Relaxed structures from a DFT study of the In vacancy at the perfect screw dislocation in InP (F-43m)

They can include metastable forms and reference structures, such as a clean host or a free molecule. Learned potentials proposed many of the starting structures, and made any amorphous part.

The defect in the perfect supercell (In287P288, charge -3), relaxed in r2SCAN:
575
Lattice="21.7031 -20.4618 0 21.7031 20.4618 0 0 0 16.707" pbc="T T T"
In 26.53 -13.64 -0.001
P 12.061 -11.097 -0.002
P 19.291 -11.096 -0.001
In 14.471 -10.238 -0.001
In 21.702 -10.236 0
In 28.958 -10.226 0.001
P 14.469 -7.677 0
P 21.7 -7.675 0
In 9.651 -6.817 -0.001
In 16.879 -6.816 0
In 24.114 -6.824 -0.001
P 9.65 -4.257 -0.001
P 16.876 -4.256 0.001
P 24.107 -4.264 -0.002
In 12.059 -3.395 0
In 19.285 -3.396 0.002
P 12.06 -0.835 0.001
P 19.283 -0.837 0.004
In 7.244 0.025 -0.001
In 14.468 0.034 0.004
In 21.697 0.01 0.002
P 7.258 2.587 0
P 14.469 2.593 0.007
P 21.699 2.566 0.007
In 24.111 3.416 0.002
In 9.67 3.475 0.001
In 16.872 3.474 0.008
P 9.703 6.04 0.005
P 16.867 6.031 0.011
P 24.114 5.973 0.006
In 26.525 6.822 0.001
In 19.284 6.864 0.014
In 12.109 7.005 0.005
P 19.275 9.411 0.017
P 26.53 9.38 0.003
P 12.275 9.576 0.034
In 21.685 10.238 0.006
In 28.942 10.228 -0.001
P 21.71 12.794 0.003
P 28.945 12.788 -0.001
In 24.115 13.639 0.001
In 14.618 11.107 0.27
In 35.01 -7.232 1.876
In 32.56 -10.222 2.047
P 34.989 -4.543 2.021
In 37.347 -3.545 2.03
In 20.485 -17.078 2.082
P 20.494 -14.515 2.085
P 27.733 -14.495 2.088
In 15.675 -13.661 2.083
In 22.906 -13.651 2.085
P 15.676 -11.099 2.086
P 22.911 -11.09 2.086
P 30.145 -11.089 2.092
In 10.856 -10.237 2.086
In 18.085 -10.237 2.087
In 25.326 -10.234 2.085
P 10.856 -7.677 2.087
P 18.084 -7.676 2.087
P 25.337 -7.675 2.076
P 32.476 -7.679 2.125
In 13.265 -6.817 2.088
In 20.494 -6.817 2.087
In 27.762 -6.831 2.062
P 6.033 -4.26 2.086
P 13.263 -4.256 2.088
P 20.49 -4.257 2.09
P 27.728 -4.271 2.077
In 8.443 -3.4 2.087
In 15.672 -3.394 2.089
In 22.903 -3.407 2.087
In 30.142 -3.426 2.077
P 37.368 -0.958 2.066
P 1.199 -0.862 2.081
P 30.145 -0.867 2.072
P 8.446 -0.84 2.087
P 15.67 -0.834 2.09
P 22.902 -0.849 2.09
In 32.579 -0.072 2.05
In 39.767 -0.06 2.072
In 3.61 -0.004 2.083
In 10.855 0.029 2.088
In 18.079 0.031 2.091
In 25.315 0.002 2.086
P 32.564 2.5 2.068
P 39.781 2.51 2.08
P 3.616 2.554 2.085
P 10.86 2.588 2.088
P 18.076 2.59 2.093
P 25.317 2.559 2.09
In 6.028 3.412 2.086
In 20.491 3.429 2.093
In 27.73 3.409 2.084
In 34.969 3.373 2.076
In 13.265 3.474 2.087
P 34.969 5.938 2.082
P 13.267 6.031 2.083
P 20.492 5.983 2.097
P 27.732 5.966 2.088
In 8.444 6.826 2.087
In 22.904 6.83 2.095
In 30.147 6.809 2.084
In 15.66 6.948 2.078
P 22.909 9.386 2.094
P 30.149 9.37 2.087
P 15.669 9.501 2.1
In 25.319 10.233 2.09
P 18.096 12.794 2.087
P 25.328 12.791 2.09
In 20.484 13.625 2.098
In 27.737 13.642 2.088
P 20.484 16.183 2.076
In 22.89 17.041 2.078
In 18.097 10.253 2.151
In 33.801 -3.533 4.072
P 33.773 -0.945 4.135
In 36.172 -0.06 4.144
P 21.7 -17.916 4.172
In 24.111 -17.059 4.174
P 16.88 -14.519 4.17
P 24.113 -14.5 4.175
In 19.29 -13.655 4.172
In 26.526 -13.645 4.176
P 12.063 -11.098 4.173
P 19.291 -11.093 4.174
P 26.524 -11.088 4.178
In 14.472 -10.238 4.174
In 21.703 -10.235 4.174
In 28.941 -10.235 4.176
P 14.471 -7.676 4.175
P 21.703 -7.674 4.172
P 28.894 -7.68 4.189
In 9.649 -6.82 4.176
In 16.881 -6.816 4.176
In 24.119 -6.824 4.164
In 31.301 -6.825 4.186
P 9.648 -4.259 4.175
P 16.876 -4.255 4.177
P 24.109 -4.265 4.172
P 31.345 -4.271 4.162
P 38.575 -4.295 4.157
In 4.818 -3.411 4.173
In 12.057 -3.397 4.176
In 19.285 -3.395 4.177
In 26.523 -3.416 4.166
P 4.822 -0.852 4.172
P 26.524 -0.857 4.169
P 40.99 -0.874 4.168
P 12.057 -0.838 4.176
P 19.281 -0.834 4.181
In 7.233 0.006 4.175
In 14.465 0.031 4.177
In 21.696 0.01 4.178
In 28.938 -0.008 4.159
P 36.174 2.509 4.16
P 7.237 2.563 4.176
P 14.464 2.589 4.175
P 21.696 2.567 4.182
P 28.939 2.551 4.167
In 9.649 3.428 4.179
In 24.109 3.416 4.178
In 31.36 3.38 4.154
In 38.58 3.379 4.165
In 16.87 3.463 4.178
P 31.356 5.944 4.166
P 9.653 5.982 4.179
P 16.861 6.022 4.171
P 24.113 5.972 4.183
In 19.287 6.829 4.194
In 26.525 6.822 4.177
In 33.766 6.803 4.169
In 12.064 6.864 4.179
P 12.07 9.411 4.169
P 19.316 9.375 4.219
P 26.529 9.379 4.179
In 21.716 10.232 4.196
In 28.941 10.226 4.176
In 14.507 10.254 4.234
P 14.454 12.795 4.204
P 21.717 12.787 4.186
P 28.943 12.786 4.178
In 16.872 13.599 4.173
In 24.12 13.638 4.183
P 24.11 16.197 4.168
In 19.275 17.025 4.164
In 21.694 20.447 4.17
P 34.964 -4.278 6.23
In 30.14 -3.41 6.24
In 37.378 -3.435 6.237
P 30.142 -0.854 6.249
P 37.377 -0.873 6.25
In 32.569 -0.041 6.215
P 32.563 2.524 6.242
In 34.973 3.382 6.247
In 20.496 -17.062 6.261
P 20.496 -14.502 6.263
P 27.733 -14.492 6.266
In 15.678 -13.656 6.258
In 22.908 -13.646 6.264
P 15.678 -11.094 6.262
P 22.905 -11.087 6.266
P 30.146 -11.078 6.268
In 10.858 -10.24 6.262
In 18.088 -10.234 6.263
In 25.319 -10.235 6.265
P 10.859 -7.679 6.262
P 18.087 -7.673 6.264
P 25.294 -7.677 6.269
P 32.548 -7.668 6.257
In 13.268 -6.818 6.263
In 20.499 -6.816 6.263
In 27.7 -6.822 6.268
In 34.976 -6.836 6.28
P 6.028 -4.264 6.262
P 13.262 -4.257 6.264
P 20.489 -4.255 6.266
P 27.725 -4.263 6.256
In 8.439 -3.408 6.264
In 15.671 -3.394 6.265
In 22.903 -3.409 6.26
P 1.204 -0.859 6.26
P 22.904 -0.85 6.264
P 8.44 -0.849 6.265
P 15.668 -0.834 6.266
In 3.614 -0.004 6.262
In 10.85 0.011 6.266
In 18.076 0.031 6.269
In 25.317 0 6.258
In 39.787 -0.018 6.253
P 39.789 2.543 6.259
P 3.617 2.555 6.263
P 10.851 2.568 6.268
P 18.07 2.592 6.274
P 25.319 2.558 6.263
In 6.029 3.412 6.264
In 13.261 3.434 6.27
In 20.491 3.42 6.275
In 27.733 3.407 6.256
P 34.971 5.945 6.256
P 13.261 5.987 6.271
P 20.493 5.973 6.284
P 27.735 5.965 6.262
In 8.443 6.827 6.264
In 15.678 6.837 6.291
In 22.905 6.823 6.274
In 30.152 6.804 6.257
P 15.679 9.384 6.335
P 22.918 9.379 6.286
P 30.152 9.365 6.261
In 10.86 10.237 6.253
In 18.09 10.229 6.294
In 25.326 10.23 6.273
P 18.084 12.784 6.281
P 25.324 12.788 6.274
In 20.494 13.627 6.269
In 27.734 13.638 6.268
P 20.494 16.188 6.256
In 22.902 17.042 6.259
P 28.922 -7.67 8.348
In 31.333 -6.819 8.323
P 31.337 -4.259 8.332
P 38.58 -4.272 8.338
In 26.516 -3.409 8.341
In 33.75 -3.406 8.293
P 26.523 -0.851 8.347
P 33.758 -0.854 8.329
P 40.994 -0.863 8.345
In 28.936 0.003 8.336
In 36.175 -0.015 8.334
P 36.175 2.544 8.344
P 28.939 2.558 8.345
In 31.361 3.383 8.338
In 38.587 3.398 8.347
P 31.358 5.946 8.347
In 33.769 6.801 8.348
P 28.953 12.782 8.349
In 19.288 17.038 8.344
In 21.702 20.453 8.349
P 21.704 -17.911 8.351
In 24.115 -17.055 8.353
P 16.883 -14.504 8.35
P 24.115 -14.495 8.354
In 19.294 -13.647 8.353
In 26.528 -13.64 8.355
P 12.064 -11.098 8.351
P 19.293 -11.087 8.354
P 26.526 -11.082 8.355
In 14.473 -10.238 8.351
In 21.705 -10.231 8.356
In 28.94 -10.228 8.353
P 14.471 -7.676 8.352
P 21.695 -7.671 8.358
In 9.656 -6.822 8.351
In 16.88 -6.815 8.352
In 24.107 -6.82 8.362
P 9.648 -4.262 8.353
P 16.875 -4.254 8.354
P 24.105 -4.261 8.351
In 4.82 -3.414 8.352
In 12.057 -3.401 8.354
In 19.284 -3.394 8.354
P 4.822 -0.854 8.352
P 12.056 -0.842 8.357
P 19.279 -0.833 8.359
In 7.233 0.004 8.354
In 14.465 0.021 8.358
In 21.697 0.004 8.354
P 7.235 2.562 8.355
P 14.464 2.579 8.362
P 21.699 2.56 8.36
In 9.646 3.422 8.357
In 16.873 3.444 8.377
In 24.112 3.41 8.354
P 9.647 5.979 8.357
P 16.866 6.002 8.399
P 24.117 5.966 8.359
In 12.061 6.838 8.361
In 19.286 6.83 8.374
In 26.529 6.816 8.353
P 12.054 9.393 8.359
P 19.289 9.385 8.39
P 26.537 9.374 8.357
In 14.468 10.244 8.414
In 21.701 10.231 8.371
In 28.948 10.222 8.353
P 14.456 12.798 8.409
P 21.687 12.788 8.372
In 16.873 13.63 8.364
In 24.102 13.635 8.36
P 24.112 16.195 8.351
In 20.499 -17.058 10.44
P 20.501 -14.498 10.441
P 27.735 -14.488 10.444
In 15.678 -13.655 10.441
In 22.914 -13.642 10.444
P 15.677 -11.094 10.442
P 22.915 -11.082 10.445
P 30.145 -11.074 10.445
In 10.86 -10.239 10.44
In 18.087 -10.234 10.443
In 25.331 -10.229 10.449
P 10.859 -7.678 10.441
P 18.081 -7.673 10.443
P 25.326 -7.67 10.447
P 32.532 -7.666 10.413
In 13.267 -6.818 10.442
In 20.49 -6.815 10.445
In 27.743 -6.819 10.448
P 6.032 -4.263 10.44
P 13.263 -4.257 10.443
P 20.488 -4.255 10.443
P 27.716 -4.261 10.431
P 34.956 -4.243 10.386
In 8.442 -3.404 10.441
In 15.671 -3.395 10.445
In 22.902 -3.406 10.441
In 30.12 -3.398 10.405
In 37.378 -3.417 10.421
P 1.203 -0.86 10.44
P 37.378 -0.861 10.428
P 8.442 -0.845 10.443
P 15.669 -0.835 10.449
P 22.903 -0.848 10.444
P 30.136 -0.845 10.428
In 3.614 -0.002 10.441
In 10.852 0.018 10.445
In 25.317 0.002 10.437
In 32.56 -0.026 10.431
In 39.791 -0.013 10.434
P 32.56 2.535 10.437
P 39.791 2.547 10.437
P 3.618 2.557 10.442
P 10.853 2.576 10.448
P 25.32 2.559 10.443
In 6.03 3.416 10.444
In 20.493 3.416 10.45
In 27.733 3.408 10.437
In 34.974 3.384 10.44
P 34.971 5.947 10.441
P 27.736 5.965 10.442
In 8.445 6.831 10.447
In 22.909 6.82 10.449
In 30.153 6.804 10.438
P 30.153 9.366 10.442
In 10.856 10.238 10.449
In 25.325 10.227 10.445
P 25.341 12.785 10.431
In 27.747 13.639 10.435
P 20.491 16.189 10.437
In 22.903 17.042 10.441
In 34.925 -6.789 10.462
In 18.077 0.028 10.453
P 18.073 2.588 10.469
In 13.264 3.442 10.452
P 13.263 5.999 10.457
P 20.497 5.969 10.456
In 15.665 6.887 10.495
P 22.916 9.375 10.453
P 15.641 9.457 10.547
In 18.076 10.237 10.478
P 18.027 12.794 10.484
In 20.46 13.629 10.463
P 21.704 -17.911 12.529
In 24.116 -17.051 12.532
P 16.881 -14.516 12.53
P 24.124 -14.491 12.533
In 19.291 -13.654 12.531
In 26.539 -13.632 12.538
P 12.063 -11.096 12.53
P 19.292 -11.092 12.531
P 26.547 -11.073 12.537
In 14.472 -10.237 12.531
In 21.703 -10.233 12.532
In 28.967 -10.219 12.547
P 14.47 -7.676 12.531
P 21.699 -7.673 12.531
P 28.965 -7.661 12.539
In 9.652 -6.819 12.529
In 16.878 -6.816 12.532
In 24.113 -6.821 12.531
In 31.375 -6.786 12.499
P 9.65 -4.258 12.53
P 16.876 -4.255 12.533
P 24.106 -4.262 12.529
P 38.571 -4.269 12.512
P 31.312 -4.241 12.498
In 33.733 -3.455 12.471
In 4.823 -3.407 12.529
In 12.059 -3.396 12.532
In 19.285 -3.396 12.533
In 26.518 -3.408 12.524
P 26.52 -0.851 12.526
P 33.763 -0.896 12.526
P 40.988 -0.869 12.525
P 4.826 -0.848 12.53
P 12.059 -0.835 12.534
P 19.284 -0.837 12.538
In 7.236 0.013 12.532
In 14.467 0.033 12.538
In 21.698 0.009 12.534
In 28.933 -0.002 12.521
In 36.177 -0.049 12.533
P 36.174 2.517 12.53
P 7.241 2.572 12.533
P 14.464 2.592 12.546
P 21.7 2.565 12.54
P 28.937 2.555 12.527
In 9.651 3.439 12.537
In 24.112 3.414 12.532
In 31.356 3.388 12.529
In 38.582 3.383 12.531
P 31.355 5.949 12.53
P 9.655 5.997 12.538
P 24.117 5.97 12.538
In 19.286 6.828 12.543
In 26.528 6.82 12.531
In 33.766 6.804 12.529
P 12.062 9.42 12.545
P 19.295 9.374 12.549
P 26.533 9.378 12.534
In 21.702 10.228 12.541
In 28.945 10.226 12.529
P 21.739 12.782 12.509
P 28.947 12.786 12.529
In 24.137 13.639 12.516
P 24.117 16.199 12.53
In 19.288 17.033 12.528
In 21.696 20.452 12.529
In 16.867 3.475 12.557
P 16.855 6.039 12.592
In 12.067 6.861 12.55
In 16.834 13.643 12.604
In 14.462 10.303 12.691
P 14.28 12.941 12.705
P 32.783 -7.523 14.539
P 34.907 -4.531 14.514
In 20.48 -17.083 14.618
P 20.492 -14.518 14.618
P 27.767 -14.46 14.623
In 15.676 -13.659 14.618
In 22.904 -13.652 14.619
P 15.676 -11.097 14.618
P 22.91 -11.09 14.619
P 30.228 -11.004 14.63
In 10.857 -10.237 14.618
In 18.086 -10.236 14.619
In 25.324 -10.234 14.621
P 10.857 -7.676 14.618
P 18.084 -7.675 14.62
P 25.321 -7.674 14.617
In 13.265 -6.816 14.619
In 20.494 -6.817 14.62
In 27.735 -6.822 14.617
P 34.946 -6.796 14.603
P 6.035 -4.259 14.617
P 13.263 -4.256 14.62
P 20.49 -4.257 14.621
P 27.721 -4.263 14.611
In 37.362 -3.57 14.649
In 8.444 -3.399 14.618
In 15.672 -3.393 14.621
In 22.902 -3.407 14.619
In 30.131 -3.41 14.608
P 37.342 -0.979 14.616
P 1.207 -0.852 14.616
P 30.136 -0.856 14.61
P 8.448 -0.838 14.619
P 15.671 -0.834 14.624
P 22.903 -0.849 14.621
In 39.752 -0.073 14.621
In 3.619 0.009 14.619
In 10.856 0.031 14.622
In 18.079 0.03 14.625
In 25.315 0.002 14.617
In 32.563 -0.047 14.619
P 32.56 2.518 14.616
P 39.774 2.5 14.616
P 3.63 2.569 14.62
P 10.863 2.591 14.624
P 18.077 2.589 14.633
P 25.318 2.559 14.621
In 6.044 3.439 14.623
In 20.493 3.429 14.629
In 27.731 3.408 14.616
In 34.97 3.378 14.617
In 13.269 3.476 14.634
P 34.969 5.941 14.617
P 13.273 6.034 14.642
P 20.494 5.982 14.636
P 27.734 5.966 14.62
In 22.905 6.828 14.625
In 30.149 6.809 14.617
In 8.482 6.886 14.633
P 22.912 9.383 14.631
P 30.15 9.369 14.619
In 18.044 10.242 14.613
In 25.321 10.234 14.621
P 18.162 12.784 14.581
P 25.329 12.792 14.618
In 20.537 13.636 14.593
In 27.738 13.642 14.617
P 20.497 16.191 14.614
In 22.902 17.051 14.619
In 15.65 7.005 14.672
In 10.978 10.301 14.687
P 15.592 9.574 14.839
In 16.66 13.235 16.635
P 21.69 -17.938 16.703
In 24.102 -17.065 16.704
P 16.879 -14.524 16.703
P 24.115 -14.503 16.705
In 19.288 -13.658 16.705
P 26.539 -11.08 16.705
P 28.992 -7.668 16.67
In 31.428 -6.817 16.697
P 38.523 -4.54 16.694
P 31.34 -4.268 16.685
In 33.798 -3.57 16.702
In 4.825 -3.404 16.705
In 26.52 -3.412 16.702
P 33.78 -0.98 16.67
P 26.52 -0.854 16.704
P 40.962 -0.944 16.698
P 4.833 -0.843 16.705
In 36.171 -0.067 16.699
In 28.933 -0.006 16.701
P 36.171 2.501 16.698
P 28.936 2.552 16.703
In 31.356 3.385 16.701
In 38.578 3.373 16.701
P 31.354 5.947 16.704
In 33.764 6.803 16.704
P 24.119 16.2 16.703
In 19.194 16.93 16.696
In 21.665 20.418 16.701
